Relaxed structures: Pm-3m RuAl(110) on Fm-3m Rb2O(111)

8 cells of RuAl(110) on 5 of Rb2O(111), with [1-10] along [1-21]; the film is strained by −0.5% and −2.5% in the plane and +1.1% along its normal. The learned potential PET-MAD placed the film on the substrate, for up to three pairs of terminations. DFT then relaxed up to 6 Å on each side of the interface, with the rest of the substrate held and the rest of the film rigid, and the same atoms of each slab alone.

The interface (48 Al, 25 O, 50 Rb and 48 Ru atoms), relaxed in r2SCAN+rVV10:
171
Lattice="0 8.2129 0 -11.8543 -4.1064 0 0 0 46.08" pbc="T T F"
Rb -9.478 -2.742 7.12
Rb -11.849 1.365 7.12
Rb -7.107 1.365 7.12
Rb -2.366 1.365 7.12
Rb -4.736 5.471 7.12
O -7.119 -1.369 8.289
O -9.49 2.737 8.289
O -4.748 2.737 8.289
O -0.007 2.737 8.289
O -2.377 6.844 8.289
Rb -9.48 -0.002 9.236
Rb -4.739 -0.002 9.236
Rb -11.851 4.105 9.236
Rb -7.11 4.105 9.236
Rb -2.368 4.105 9.236
Rb -7.112 -1.37 11.202
Rb -9.483 2.737 11.202
Rb -4.742 2.737 11.202
Rb 0 2.737 11.202
Rb -2.371 6.843 11.202
O -9.483 0 12.183
O -4.742 0 12.183
O 0 0 12.183
O -7.113 4.106 12.183
O -2.371 4.106 12.183
Rb -9.483 -2.738 13.151
Rb -7.113 1.369 13.151
Rb -2.371 1.369 13.151
Rb -4.742 5.475 13.151
Rb 0 5.475 13.151
Rb -9.483 0 15.087
Rb -4.742 0 15.087
Rb 0 0 15.087
Rb -7.113 4.106 15.087
Rb -2.371 4.106 15.087
O -9.483 -2.738 16.055
O -7.113 1.369 16.055
O -2.371 1.369 16.055
O -4.742 5.475 16.055
O 0 5.475 16.055
Rb -7.113 -1.369 17.023
Rb -9.483 2.738 17.023
Rb -4.742 2.738 17.023
Rb 0 2.738 17.023
Rb -2.371 6.844 17.023
Rb -9.483 -2.738 18.959
Rb -7.113 1.369 18.959
Rb -2.371 1.369 18.959
Rb -4.742 5.475 18.959
Rb 0 5.475 18.959
O -7.113 -1.369 19.926
O -9.483 2.738 19.926
O -4.742 2.738 19.926
O 0 2.738 19.926
O -2.371 6.844 19.926
Rb -9.493 -0.004 20.938
Rb -4.73 0 20.942
Rb -0.009 0.009 20.947
Rb -7.106 4.109 20.931
Rb -2.369 4.113 20.949
Rb -7.116 -1.358 22.942
Rb -9.478 2.747 22.925
Rb -4.747 2.743 22.961
Rb -0.006 2.752 22.991
Rb -2.363 6.848 22.997
O -11.839 -4.093 23.71
O -9.48 0.02 23.691
O -4.748 0.008 23.697
O -7.12 4.117 23.684
O -2.383 4.114 23.718
Rb -9.461 -2.749 25.042
Rb -7.129 1.373 25.035
Rb -11.79 1.4 25.087
Rb -2.393 1.392 25.09
Rb -4.775 5.485 25.058
Ru -11.484 -2.765 28.353
Ru -8.495 -2.772 28.379
Al -9.991 -0.727 28.412
Al -7.032 -0.702 28.419
Al -4.065 -0.724 28.414
Ru -11.468 1.333 28.398
Ru -8.529 1.34 28.368
Ru -5.531 1.338 28.362
Ru -2.588 1.334 28.399
Al -9.997 3.401 28.421
Al -7.027 3.377 28.413
Al -4.064 3.399 28.418
Al -1.105 3.392 28.417
Ru -5.561 5.444 28.387
Ru -2.578 5.447 28.352
Al -1.1 7.496 28.418
Al -10 -2.771 30.485
Ru -11.475 -0.714 30.515
Ru -8.511 -0.72 30.515
Ru -5.548 -0.721 30.515
Ru -2.584 -0.713 30.516
Al -9.985 1.335 30.502
Al -7.028 1.336 30.484
Al -4.076 1.335 30.5
Al -1.09 1.335 30.496
Ru -11.475 3.384 30.517
Ru -8.511 3.389 30.515
Ru -5.547 3.391 30.515
Ru -2.584 3.383 30.516
Al -7.032 5.441 30.503
Al -4.056 5.442 30.489
Al -1.115 5.441 30.495
Ru -11.473 -2.771 32.613
Ru -8.514 -2.77 32.613
Al -9.993 -0.716 32.622
Al -7.029 -0.718 32.622
Al -4.066 -0.716 32.622
Ru -11.476 1.336 32.613
Ru -8.508 1.336 32.613
Ru -5.551 1.336 32.613
Ru -2.583 1.336 32.613
Al -9.992 3.389 32.622
Al -7.03 3.391 32.621
Al -4.066 3.389 32.622
Al -1.101 3.389 32.622
Ru -5.546 5.443 32.613
Ru -2.585 5.442 32.614
Al -1.103 7.496 32.623
Al -9.993 -2.77 34.731
Ru -11.474 -0.717 34.745
Ru -8.511 -0.717 34.745
Ru -5.547 -0.717 34.745
Ru -2.584 -0.717 34.745
Al -9.993 1.336 34.731
Al -7.029 1.336 34.731
Al -4.066 1.336 34.731
Al -1.102 1.336 34.731
Ru -11.474 3.39 34.745
Ru -8.511 3.389 34.745
Ru -5.547 3.39 34.745
Ru -2.584 3.39 34.745
Al -7.029 5.443 34.731
Al -4.066 5.443 34.731
Al -1.102 5.443 34.731
Ru -11.474 -2.773 36.838
Ru -8.511 -2.773 36.838
Ru -11.474 1.334 36.838
Ru -8.511 1.333 36.838
Ru -5.547 1.334 36.838
Ru -2.584 1.334 36.838
Ru -5.547 5.44 36.838
Ru -2.584 5.44 36.838
Al -9.992 -0.719 36.87
Al -7.029 -0.719 36.87
Al -4.065 -0.719 36.87
Al -9.992 3.387 36.87
Al -7.029 3.387 36.87
Al -4.065 3.387 36.87
Al -1.102 3.387 36.87
Al -1.102 7.494 36.87
Al -9.991 -2.771 38.928
Al -9.991 1.335 38.928
Al -7.027 1.335 38.928
Al -4.064 1.335 38.928
Al -1.1 1.335 38.928
Al -7.027 5.441 38.928
Al -4.064 5.441 38.928
Al -1.1 5.441 38.928
Ru -11.473 -0.718 38.972
Ru -8.509 -0.718 38.972
Ru -5.546 -0.719 38.972
Ru -2.582 -0.719 38.972
Ru -11.473 3.388 38.972
Ru -8.509 3.388 38.972
Ru -5.546 3.388 38.972
Ru -2.582 3.388 38.972

The strained slab of Pm-3m RuAl(110) alone (48 Al and 48 Ru atoms), relaxed in r2SCAN+rVV10:
96
Lattice="0 8.2129 0 -11.8543 -4.1064 0 0 0 24" pbc="T T F"
Ru -11.476 -2.772 6.699
Ru -8.514 -2.77 6.698
Al -9.996 -0.717 6.742
Al -7.031 -0.718 6.742
Al -4.068 -0.718 6.743
Ru -11.477 1.336 6.698
Ru -8.512 1.335 6.698
Ru -5.55 1.336 6.699
Ru -2.586 1.335 6.698
Al -9.994 3.388 6.742
Al -7.032 3.389 6.743
Al -4.068 3.388 6.742
Al -1.104 3.388 6.743
Ru -5.549 5.441 6.698
Ru -2.586 5.442 6.699
Al -1.105 7.495 6.742
Al -9.995 -2.772 8.815
Ru -11.477 -0.719 8.839
Ru -8.513 -0.718 8.838
Ru -5.55 -0.719 8.839
Ru -2.586 -0.719 8.839
Al -9.995 1.335 8.814
Al -7.032 1.335 8.815
Al -4.068 1.335 8.814
Al -1.104 1.335 8.815
Ru -11.477 3.388 8.838
Ru -8.513 3.388 8.839
Ru -5.55 3.388 8.838
Ru -2.586 3.388 8.838
Al -7.032 5.441 8.814
Al -4.068 5.441 8.814
Al -1.104 5.441 8.815
Ru -11.477 -2.771 10.934
Ru -8.513 -2.771 10.934
Al -9.995 -0.718 10.945
Al -7.032 -0.718 10.945
Al -4.068 -0.718 10.945
Ru -11.477 1.336 10.934
Ru -8.514 1.336 10.934
Ru -5.55 1.336 10.934
Ru -2.586 1.336 10.934
Al -9.995 3.389 10.945
Al -7.032 3.389 10.945
Al -4.068 3.389 10.945
Al -1.105 3.389 10.945
Ru -5.55 5.442 10.934
Ru -2.586 5.442 10.934
Al -1.104 7.495 10.945
Al -9.996 -2.77 13.052
Ru -11.477 -0.717 13.067
Ru -8.514 -0.717 13.067
Ru -5.55 -0.717 13.067
Ru -2.587 -0.717 13.067
Al -9.996 1.337 13.052
Al -7.032 1.337 13.052
Al -4.069 1.337 13.052
Al -1.105 1.337 13.052
Ru -11.477 3.39 13.067
Ru -8.514 3.39 13.067
Ru -5.55 3.39 13.067
Ru -2.587 3.39 13.067
Al -7.032 5.443 13.052
Al -4.069 5.443 13.052
Al -1.105 5.443 13.052
Ru -11.477 -2.772 15.159
Ru -8.514 -2.772 15.159
Al -9.995 -0.719 15.192
Al -7.032 -0.719 15.192
Al -4.068 -0.719 15.192
Ru -11.477 1.334 15.159
Ru -8.514 1.334 15.159
Ru -5.55 1.334 15.159
Ru -2.587 1.334 15.159
Al -9.995 3.388 15.192
Al -7.032 3.388 15.192
Al -4.068 3.388 15.192
Al -1.104 3.388 15.192
Ru -5.55 5.44 15.159
Ru -2.587 5.44 15.159
Al -1.104 7.494 15.192
Al -9.994 -2.771 17.249
Al -9.994 1.335 17.249
Al -7.03 1.335 17.249
Al -4.067 1.335 17.249
Al -1.103 1.335 17.249
Al -7.03 5.442 17.249
Al -4.067 5.442 17.249
Al -1.103 5.442 17.249
Ru -11.476 -0.718 17.294
Ru -8.512 -0.718 17.294
Ru -5.548 -0.718 17.294
Ru -2.585 -0.718 17.294
Ru -11.476 3.388 17.294
Ru -8.512 3.388 17.294
Ru -5.548 3.388 17.294
Ru -2.585 3.388 17.294
